Relaxed structures from a DFT study of the Frank partial of vacancy type in ZnTe (F-43m)

They can include metastable forms and reference structures, such as a clean host or a free molecule. Learned potentials proposed many of the starting structures, and made any amorphous part.

A clean dipole's atoms and cell (156 Te and 156 Zn atoms), relaxed in r2SCAN:
312
Lattice="23.8405 -22.8738 -2.0568 21.3407 22.8738 1.9204 0 0 8.6483" pbc="T T T"
Zn 15.314 -1.295 -0.152
Te 24.865 -5.728 -0.054
Te 32.412 -5.09 -0.075
Zn 27.327 -4.799 -0.068
Te 20.023 -2.208 -0.137
Te 27.245 -2.193 -0.123
Zn 22.462 -1.314 -0.129
Zn 29.675 -1.285 -0.144
Te 27.388 -12.643 0.023
Zn 29.849 -11.581 -0.011
Te 22.373 -9.241 0.025
Te 29.918 -8.926 -0.033
Zn 24.869 -8.358 -0.01
Te 37.241 -7.879 -0.026
Zn 32.333 -7.746 -0.045
Te 17.445 -5.631 0.034
Zn 19.95 -4.828 -0.028
Te 39.693 -4.09 -0.02
Zn 34.666 -3.539 0.002
Zn 42.207 -3.14 -0.023
Te 34.64 -0.735 0.026
Te 42.178 -0.465 -0.033
Zn 39.66 0.439 -0.013
Zn 24.749 -18.897 0.129
Te 24.817 -16.242 0.091
Zn 19.747 -15.362 0.122
Zn 27.329 -15.304 0.054
Te 19.81 -12.709 0.101
Zn 22.335 -11.881 0.06
Zn 17.402 -8.238 0.078
Te 4.604 -0.446 0.147
Zn 2.096 0.442 0.103
Te 22.208 -19.784 0.152
Te 17.196 -16.127 0.151
Zn 14.823 -11.427 0.166
Te 14.816 -8.787 0.2
Zn 9.751 -7.138 0.19
Zn 4.7 -3.13 0.159
Te 9.742 -4.421 0.276
Zn 12.389 -4.234 0.51
Te 11.795 0.178 1.211
Zn 13.863 1.787 1.619
Zn 32.749 0.162 1.737
Te 18.789 1.315 1.906
Te 16.444 -2.172 2.009
Te 23.62 -2.228 2.037
Te 31.015 -1.895 2.025
Zn 18.879 -1.297 2.018
Zn 26.062 -1.326 2.037
Te 25.945 1.29 1.988
Zn 21.208 2.233 1.965
Te 13.49 4.339 1.972
Te 28.394 4.742 2.007
Te 21.013 4.854 1.998
Zn 30.96 5.27 1.965
Zn 15.936 5.457 1.989
Zn 23.489 5.724 2.003
Te 30.999 7.887 1.988
Te 15.91 8.102 2.003
Zn 10.886 8.328 2.004
Te 23.449 8.353 2.01
Zn 18.385 9.124 2.009
Zn 25.967 9.153 2.014
Te 10.983 11 2.017
Te 18.398 11.775 2.02
Te 25.965 11.786 2.028
Zn 13.351 12.298 2.02
Zn 28.529 12.461 2.033
Zn 20.906 12.705 2.023
Te 20.931 15.357 2.032
Zn 15.848 16.101 2.03
Zn 23.463 16.227 2.041
Te 23.491 18.882 2.049
Te 31.136 -12.37 2.15
Zn 33.53 -11.139 2.124
Te 33.627 -8.469 2.118
Zn 28.612 -8.178 2.128
Zn 35.946 -7.079 2.138
Te 21.157 -5.724 2.135
Te 28.623 -5.55 2.096
Zn 23.639 -4.855 2.106
Zn 31.056 -4.5 2.081
Zn 38.403 -3.219 2.142
Zn 35.886 0.438 2.145
Zn 43.471 0.426 2.125
Zn 28.384 2.143 2.054
Te 35.866 3.234 2.055
Zn 38.427 4.052 2.081
Zn 8.437 4.342 2.072
Te 8.512 7.034 2.057
Zn 33.621 8.264 2.062
Te 33.57 10.948 2.071
Te 28.515 15.124 2.059
Te 28.61 -16.146 2.216
Zn 31.062 -15.044 2.165
Te 23.6 -12.739 2.222
Zn 26.105 -11.821 2.186
Te 26.146 -9.177 2.153
Te 18.622 -9.144 2.239
Zn 21.142 -8.351 2.187
Zn 16.23 -4.747 2.199
Te 35.962 -4.348 2.158
Te 38.385 -0.5 2.159
Te 5.998 3.177 2.155
Te 26.035 -19.763 2.291
Zn 20.922 -18.905 2.313
Te 21.008 -16.251 2.285
Zn 23.54 -15.387 2.253
Zn 16.034 -15.07 2.314
Te 16.033 -12.416 2.321
Zn 18.596 -11.771 2.264
Te 10.964 -8.203 2.344
Te 5.993 -4.056 2.333
Te 0.811 -0.45 2.267
Te 8.357 -0.449 2.304
Zn 5.879 0.463 2.313
Zn 13.588 -7.83 2.375
Zn 8.571 -3.266 2.421
Te 13.644 -5.204 2.562
Zn 31.942 1.881 3.123
Te 15.239 1.259 3.833
Te 12.798 -1.844 3.956
Te 22.362 1.314 4.133
Zn 17.63 2.205 4.06
Zn 24.797 2.207 4.147
Te 32.169 4.285 4.108
Te 32.412 -5.09 4.249
Te 20.023 -2.208 4.188
Te 27.245 -2.193 4.202
Zn 15.315 -1.295 4.172
Zn 22.462 -1.314 4.195
Zn 29.675 -1.285 4.18
Te 29.58 1.305 4.205
Te 39.708 3.124 4.248
Te 9.736 3.52 4.224
Zn 34.793 4.472 4.199
Te 17.3 4.786 4.15
Te 24.704 4.829 4.164
Zn 12.096 4.9 4.15
Zn 27.194 5.636 4.168
Zn 19.767 5.718 4.161
Te 34.817 7.19 4.227
Te 12.181 7.59 4.16
Te 19.696 8.342 4.17
Te 27.198 8.25 4.175
Zn 14.583 8.83 4.167
Zn 29.771 8.841 4.153
Zn 22.198 9.228 4.173
Te 14.643 11.509 4.181
Te 29.753 11.483 4.193
Te 22.193 11.866 4.184
Zn 32.351 11.986 4.233
Zn 17.102 12.588 4.182
Zn 24.722 12.701 4.19
Te 17.134 15.257 4.191
Te 24.745 15.35 4.204
Zn 27.303 16.133 4.222
Zn 19.641 16.206 4.194
Te 19.659 18.865 4.198
Zn 22.195 19.757 4.206
Te 27.388 -12.643 4.347
Zn 29.849 -11.581 4.313
Te 22.373 -9.241 4.349
Te 29.918 -8.926 4.291
Zn 24.869 -8.358 4.315
Te 37.241 -7.879 4.298
Zn 32.333 -7.746 4.279
Te 24.865 -5.728 4.271
Zn 19.95 -4.828 4.296
Zn 27.327 -4.799 4.256
Te 39.693 -4.09 4.304
Zn 34.666 -3.539 4.326
Zn 42.207 -3.14 4.302
Te 42.178 -0.465 4.291
Zn 39.66 0.439 4.311
Zn 9.537 0.764 4.34
Zn 4.719 4.051 4.316
Te 24.817 -16.242 4.415
Zn 19.747 -15.362 4.447
Zn 27.329 -15.304 4.379
Te 19.81 -12.709 4.425
Zn 22.335 -11.881 4.385
Zn 17.402 -8.238 4.403
Te 17.445 -5.631 4.358
Te 34.64 -0.735 4.351
Zn 2.096 0.442 4.427
Te 22.208 -19.784 4.476
Zn 24.749 -18.897 4.453
Te 17.196 -16.127 4.475
Zn 14.823 -11.427 4.49
Te 14.816 -8.787 4.524
Zn 9.751 -7.138 4.514
Zn 4.7 -3.13 4.484
Te 4.604 -0.446 4.471
Te 9.742 -4.421 4.601
Zn 12.389 -4.234 4.834
Te 11.795 0.179 5.535
Zn 13.863 1.787 5.943
Zn 32.749 0.161 6.063
Te 18.789 1.315 6.23
Te 16.444 -2.172 6.333
Te 31.015 -1.895 6.35
Zn 18.88 -1.297 6.343
Te 25.945 1.29 6.312
Zn 21.208 2.233 6.29
Te 13.49 4.339 6.296
Te 28.394 4.742 6.331
Te 21.013 4.854 6.323
Zn 30.96 5.27 6.289
Zn 15.936 5.457 6.314
Zn 23.489 5.724 6.327
Te 30.999 7.887 6.312
Te 15.91 8.102 6.328
Zn 10.886 8.328 6.328
Te 23.449 8.353 6.335
Zn 18.385 9.124 6.333
Zn 25.967 9.153 6.338
Te 10.983 11 6.341
Te 18.398 11.775 6.344
Zn 13.351 12.298 6.344
Zn 20.906 12.705 6.347
Zn 33.53 -11.139 6.448
Te 33.627 -8.469 6.442
Te 28.623 -5.55 6.42
Zn 23.639 -4.855 6.43
Zn 31.056 -4.5 6.405
Te 23.62 -2.228 6.362
Zn 26.062 -1.326 6.361
Zn 43.471 0.426 6.449
Zn 28.384 2.143 6.378
Te 35.866 3.234 6.379
Zn 38.427 4.052 6.405
Zn 8.437 4.342 6.396
Te 8.512 7.034 6.381
Zn 33.621 8.264 6.386
Te 33.57 10.948 6.395
Te 25.965 11.786 6.352
Zn 28.529 12.461 6.357
Te 28.515 15.124 6.384
Te 20.931 15.357 6.356
Zn 15.848 16.101 6.354
Zn 23.463 16.227 6.365
Te 23.491 18.882 6.373
Te 28.61 -16.146 6.54
Zn 31.062 -15.044 6.489
Te 23.6 -12.739 6.546
Te 31.136 -12.37 6.474
Zn 26.105 -11.821 6.51
Te 26.146 -9.177 6.477
Zn 21.142 -8.351 6.511
Zn 28.612 -8.178 6.453
Zn 35.946 -7.079 6.462
Te 21.157 -5.724 6.46
Zn 16.23 -4.747 6.523
Te 35.962 -4.348 6.482
Zn 38.403 -3.219 6.466
Te 38.386 -0.5 6.483
Zn 35.886 0.438 6.469
Te 5.998 3.177 6.479
Te 26.035 -19.763 6.616
Zn 20.922 -18.905 6.637
Te 21.008 -16.251 6.609
Zn 23.54 -15.387 6.577
Zn 16.035 -15.07 6.638
Te 16.033 -12.416 6.645
Zn 18.596 -11.771 6.588
Te 18.622 -9.144 6.563
Te 0.811 -0.45 6.592
Te 8.357 -0.449 6.628
Zn 5.879 0.463 6.637
Te 10.964 -8.203 6.668
Zn 13.588 -7.83 6.699
Te 5.993 -4.056 6.657
Zn 8.571 -3.266 6.745
Te 13.644 -5.205 6.886
Zn 31.941 1.881 7.448
Te 15.239 1.259 8.157
Te 12.798 -1.844 8.279
Zn 17.63 2.205 8.384
Te 32.169 4.285 8.432
Te 22.362 1.314 8.457
Te 29.58 1.305 8.529
Zn 24.797 2.207 8.472
Te 9.736 3.52 8.549
Zn 34.793 4.472 8.523
Te 17.3 4.786 8.474
Te 24.704 4.829 8.488
Zn 12.096 4.9 8.475
Zn 27.195 5.636 8.493
Zn 19.767 5.718 8.486
Te 12.181 7.59 8.485
Te 19.696 8.342 8.494
Te 27.198 8.25 8.499
Zn 14.583 8.83 8.491
Zn 29.771 8.841 8.477
Zn 22.198 9.228 8.497
Te 14.643 11.509 8.505
Te 29.753 11.483 8.517
Te 22.193 11.866 8.509
Zn 17.102 12.588 8.507
Zn 24.722 12.701 8.515
Te 17.134 15.257 8.516
Te 24.745 15.35 8.528
Zn 27.303 16.133 8.546
Zn 19.641 16.206 8.518
Te 19.659 18.865 8.522
Zn 22.195 19.757 8.53
Te 39.708 3.124 8.572
Zn 4.719 4.051 8.64
Te 34.817 7.19 8.551
Zn 32.351 11.986 8.557
Zn 9.538 0.764 8.664

The stacking fault alone (6 Te and 6 Zn atoms), relaxed in r2SCAN:
12
Lattice="3.7448 0 2.1621 -1.2483 21.2182 2.1621 0 0 4.3242" pbc="T T T"
Zn 1.872 7.519 2.162
Zn -0.624 14.581 2.162
Te -0.624 17.228 2.162
Zn 0.624 0.448 4.324
Te 0.624 3.103 4.324
Zn 3.12 3.99 4.324
Te 3.12 6.636 4.324
Zn 0.624 11.05 4.324
Te 0.624 13.698 4.324
Te 1.872 10.167 6.486
Zn 1.872 18.116 6.486
Te 1.872 20.773 6.486

A clean dipole's atoms and cell (154 Te and 154 Zn atoms), relaxed in r2SCAN:
308
Lattice="22.8437 -22.9207 -2.073 21.8779 22.9207 2.1364 0 0 8.6483" pbc="T T T"
Zn 25.771 -15.476 0.049
Te 25.823 -12.816 0.035
Te 18.286 -12.524 0.043
Zn 28.315 -11.908 0.012
Zn 20.817 -11.808 0.047
Zn 13.344 -11.22 0.02
Te 28.356 -9.256 0.023
Te 20.842 -9.166 0.047
Te 13.356 -8.577 -0.01
Zn 23.349 -8.386 0.044
Zn 30.787 -8.219 -0.001
Zn 15.909 -7.961 0.019
Te 35.618 -7.84 0.031
Zn 8.437 -7.139 0.035
Zn 38.047 -6.618 0.049
Te 30.825 -5.582 0.019
Te 15.947 -5.329 0.009
Zn 25.814 -4.92 0.045
Zn 18.476 -4.665 0.046
Te 8.506 -4.479 0.047
Te 38.092 -3.928 0.047
Zn 11.079 -3.808 -0.044
Zn 32.782 -3.732 0.029
Zn 3.589 -3.209 0.018
Zn 28.323 -1.463 0.044
Te 3.781 -0.534 0.01
Te 20.558 -19.75 0.067
Zn 23.123 -18.954 0.075
Te 23.236 -16.297 0.054
Zn 18.242 -15.176 0.054
Te 23.339 -5.749 0.054
Zn 40.67 -3.005 0.058
Te 25.865 -2.3 0.056
Te 18.56 -2.041 0.051
Zn 21.056 -1.262 0.06
Te 40.851 -0.344 0.055
Zn 8.942 -0.374 0.167
Zn 13.509 -0.718 0.345
Zn 16.184 2.351 0.312
Te 13.627 1.952 1.055
Zn 31.919 -1.72 1.296
Zn 10.23 8.182 2.001
Zn 12.168 -7.571 2.14
Te 12.185 -4.944 2.119
Zn 29.438 -4.918 2.119
Te 34.346 -4.29 2.15
Te 8.013 6.67 2.144
Te 15.245 8.367 2.109
Te 10.406 10.843 2.065
Te 17.689 11.953 2.132
Zn 12.667 12.369 2.1
Zn 20.21 12.816 2.148
Te 20.248 15.458 2.14
Zn 22.796 16.272 2.149
Te 22.897 18.92 2.145
Te 24.404 -19.842 2.243
Zn 19.283 -18.841 2.226
Te 27.038 -16.344 2.218
Te 19.438 -16.171 2.213
Zn 21.976 -15.404 2.217
Zn 29.53 -15.386 2.19
Te 22.039 -12.75 2.206
Te 29.587 -12.699 2.191
Te 14.537 -12.205 2.187
Zn 24.555 -11.95 2.199
Zn 17.083 -11.546 2.202
Zn 31.939 -11.429 2.161
Te 24.577 -9.306 2.2
Te 17.1 -8.901 2.2
Te 32.116 -8.761 2.19
Zn 27.064 -8.461 2.187
Te 9.6 -8.172 2.191
Zn 19.634 -8.221 2.206
Zn 34.309 -7.082 2.166
Te 27.018 -5.836 2.196
Te 19.656 -5.585 2.219
Zn 22.154 -4.811 2.217
Zn 14.746 -4.453 2.181
Te 4.786 -4.179 2.182
Zn 7.357 -3.449 2.219
Zn 36.925 -2.915 2.219
Te 29.545 -2.339 2.203
Te 22.218 -2.178 2.235
Zn 24.705 -1.369 2.223
Zn 17.396 -1.172 2.236
Te 36.999 -0.248 2.189
Zn 5.105 0.324 2.165
Zn 42.184 0.512 2.213
Te 32.435 0.64 2.175
Te 24.833 1.249 2.222
Zn 27.35 2.024 2.182
Zn 20.066 2.288 2.247
Te 5.435 3.01 2.182
Te 34.93 3.812 2.191
Zn 8.028 3.874 2.202
Zn 37.476 4.391 2.202
Te 27.464 4.631 2.198
Te 20.088 4.914 2.231
Zn 30.048 5.193 2.225
Zn 22.586 5.723 2.204
Te 37.582 7.055 2.183
Te 30.079 7.839 2.185
Te 22.612 8.356 2.173
Zn 32.642 8.471 2.175
Zn 25.139 9.119 2.176
Zn 17.718 9.32 2.152
Te 32.651 11.115 2.17
Te 25.165 11.755 2.162
Zn 27.722 12.447 2.163
Te 27.756 15.099 2.157
Te 14.875 -1.836 2.282
Te 7.527 -0.75 2.307
Te 17.597 1.438 2.3
Zn 15.167 5.771 2.32
Te 12.559 5.066 2.708
Zn 34.901 1.27 3.179
Te 11.124 -1.335 3.695
Te 13.826 1.62 3.887
Te 11.743 7.496 4.075
Zn 13.344 -11.213 4.346
Te 13.354 -8.57 4.314
Zn 30.744 -8.198 4.345
Zn 11.029 -3.86 4.293
Zn 3.587 -3.208 4.342
Te 3.78 -0.533 4.335
Zn 1.293 0.42 4.329
Zn 4.139 3.897 4.334
Te 33.817 7.501 4.344
Zn 36.392 8.06 4.34
Te 26.329 8.174 4.338
Te 18.902 8.442 4.331
Zn 28.891 8.82 4.338
Zn 13.982 9.043 4.272
Zn 21.413 9.272 4.336
Te 28.903 11.463 4.328
Te 13.979 11.683 4.268
Te 21.427 11.909 4.315
Zn 31.464 12.103 4.332
Zn 23.963 12.696 4.323
Zn 16.434 12.781 4.297
Te 24.012 15.34 4.314
Te 16.467 15.442 4.289
Zn 26.569 16.082 4.32
Zn 19.002 16.347 4.302
Te 19.083 18.997 4.293
Zn 21.655 19.837 4.305
Te 21.842 22.494 4.301
Te 20.557 -19.75 4.391
Zn 23.121 -18.955 4.402
Te 23.233 -16.299 4.384
Zn 25.767 -15.477 4.383
Zn 18.244 -15.177 4.371
Te 25.809 -12.819 4.369
Te 18.29 -12.526 4.359
Zn 28.295 -11.913 4.359
Zn 20.821 -11.807 4.366
Te 28.333 -9.261 4.359
Te 20.849 -9.165 4.362
Zn 23.357 -8.386 4.362
Zn 15.903 -7.939 4.37
Te 35.596 -7.813 4.351
Zn 8.422 -7.173 4.359
Zn 38.038 -6.623 4.374
Te 23.355 -5.747 4.369
Te 30.682 -5.572 4.358
Te 15.929 -5.301 4.391
Zn 25.834 -4.92 4.361
Zn 18.465 -4.664 4.387
Te 8.473 -4.524 4.372
Zn 33.034 -4.521 4.359
Te 38.102 -3.934 4.372
Zn 40.682 -3.008 4.383
Te 25.911 -2.301 4.369
Te 18.55 -2.037 4.426
Zn 28.37 -1.417 4.358
Zn 21.043 -1.251 4.401
Zn 13.561 -0.987 4.448
Te 40.869 -0.351 4.379
Zn 38.35 0.558 4.369
Te 28.542 1.146 4.36
Zn 31.148 1.498 4.356
Zn 23.659 2.166 4.403
Zn 16.336 2.342 4.398
Te 9.258 2.773 4.411
Te 38.618 3.288 4.357
Te 31.256 4.18 4.352
Te 23.751 4.792 4.375
Te 16.427 4.94 4.433
Zn 33.832 4.863 4.353
Zn 26.272 5.546 4.361
Zn 18.903 5.816 4.393
Zn 9.038 0.004 4.488
Te 21.148 1.377 4.453
Zn 11.846 3.323 4.643
Zn 34.898 1.272 5.544
Te 10.472 10.697 6.313
Zn 31.99 -11.499 6.419
Te 12.191 -4.936 6.447
Te 7.985 6.619 6.397
Zn 10.253 7.97 6.373
Zn 12.673 12.381 6.42
Te 27.061 -16.348 6.54
Te 19.435 -16.163 6.539
Zn 21.972 -15.399 6.542
Zn 29.581 -15.437 6.527
Te 22.033 -12.745 6.532
Te 29.616 -12.735 6.5
Te 14.537 -12.21 6.509
Zn 24.547 -11.944 6.53
Zn 17.087 -11.566 6.522
Te 24.57 -9.3 6.529
Te 17.112 -8.926 6.515
Te 32.136 -8.807 6.473
Zn 27.054 -8.451 6.523
Te 9.607 -8.163 6.52
Zn 19.643 -8.234 6.527
Zn 12.179 -7.566 6.471
Zn 34.311 -7.094 6.537
Te 27.009 -5.826 6.531
Te 19.67 -5.602 6.536
Zn 22.165 -4.822 6.533
Zn 14.719 -4.287 6.541
Te 4.786 -4.177 6.506
Zn 7.357 -3.449 6.529
Zn 36.925 -2.913 6.521
Te 29.536 -2.327 6.521
Te 22.238 -2.19 6.546
Zn 24.721 -1.377 6.528
Te 36.994 -0.246 6.547
Zn 5.113 0.319 6.497
Zn 42.184 0.512 6.545
Te 32.429 0.644 6.542
Te 24.871 1.24 6.544
Te 5.438 3.002 6.497
Te 34.929 3.816 6.519
Zn 37.476 4.391 6.508
Te 27.472 4.632 6.519
Zn 30.053 5.196 6.48
Zn 22.562 5.707 6.539
Te 37.584 7.055 6.501
Te 30.08 7.842 6.496
Te 15.165 8.214 6.456
Te 22.611 8.342 6.496
Zn 32.643 8.475 6.51
Zn 25.137 9.109 6.497
Zn 17.625 9.253 6.486
Te 32.652 11.12 6.498
Te 25.159 11.745 6.485
Te 17.666 11.905 6.462
Zn 27.714 12.433 6.492
Zn 20.188 12.795 6.475
Te 27.742 15.081 6.484
Te 20.241 15.443 6.465
Zn 22.79 16.266 6.474
Te 22.894 18.916 6.47
Te 24.41 -19.842 6.566
Zn 19.293 -18.831 6.551
Zn 29.426 -4.903 6.585
Te 34.35 -4.298 6.567
Zn 17.324 -1.113 6.561
Te 7.539 -0.754 6.558
Zn 27.38 2.024 6.552
Zn 19.867 2.284 6.593
Zn 8.045 3.843 6.572
Te 20.051 4.91 6.571
Zn 15.065 5.556 6.592
Te 14.772 -1.635 6.68
Te 17.332 1.514 6.68
Te 13.015 3.926 6.897
Zn 31.914 -1.715 7.422
Te 11.196 -1.253 8
Te 11.606 7.51 8.529
Te 18.91 8.439 8.642
Zn 13.887 8.984 8.593
Te 13.953 11.651 8.586
Te 21.429 11.908 8.637
Zn 23.965 12.695 8.645
Zn 16.408 12.767 8.614
Te 24.012 15.339 8.638
Te 16.462 15.433 8.609
Zn 26.569 16.084 8.643
Zn 18.997 16.343 8.623
Te 19.081 18.994 8.622
Zn 21.654 19.835 8.63
Te 21.841 22.493 8.627
Zn 1.295 0.42 8.652
Zn 38.346 0.626 8.691
Te 28.593 1.122 8.697
Te 21.163 1.367 8.701
Zn 31.215 1.67 8.686
Zn 23.666 2.163 8.691
Te 9.366 3.109 8.741
Te 38.623 3.322 8.681
Zn 4.148 3.897 8.653
Te 31.214 4.283 8.678
Te 23.765 4.791 8.692
Zn 33.799 4.827 8.679
Zn 26.286 5.555 8.68
Zn 18.864 5.814 8.738
Te 33.828 7.481 8.667
Zn 36.397 8.056 8.663
Te 26.329 8.179 8.663
Zn 28.896 8.806 8.664
Zn 21.419 9.271 8.651
Te 28.907 11.455 8.654
Zn 31.465 12.112 8.659
Zn 11.396 4.825 8.756
Te 16.377 4.956 8.801
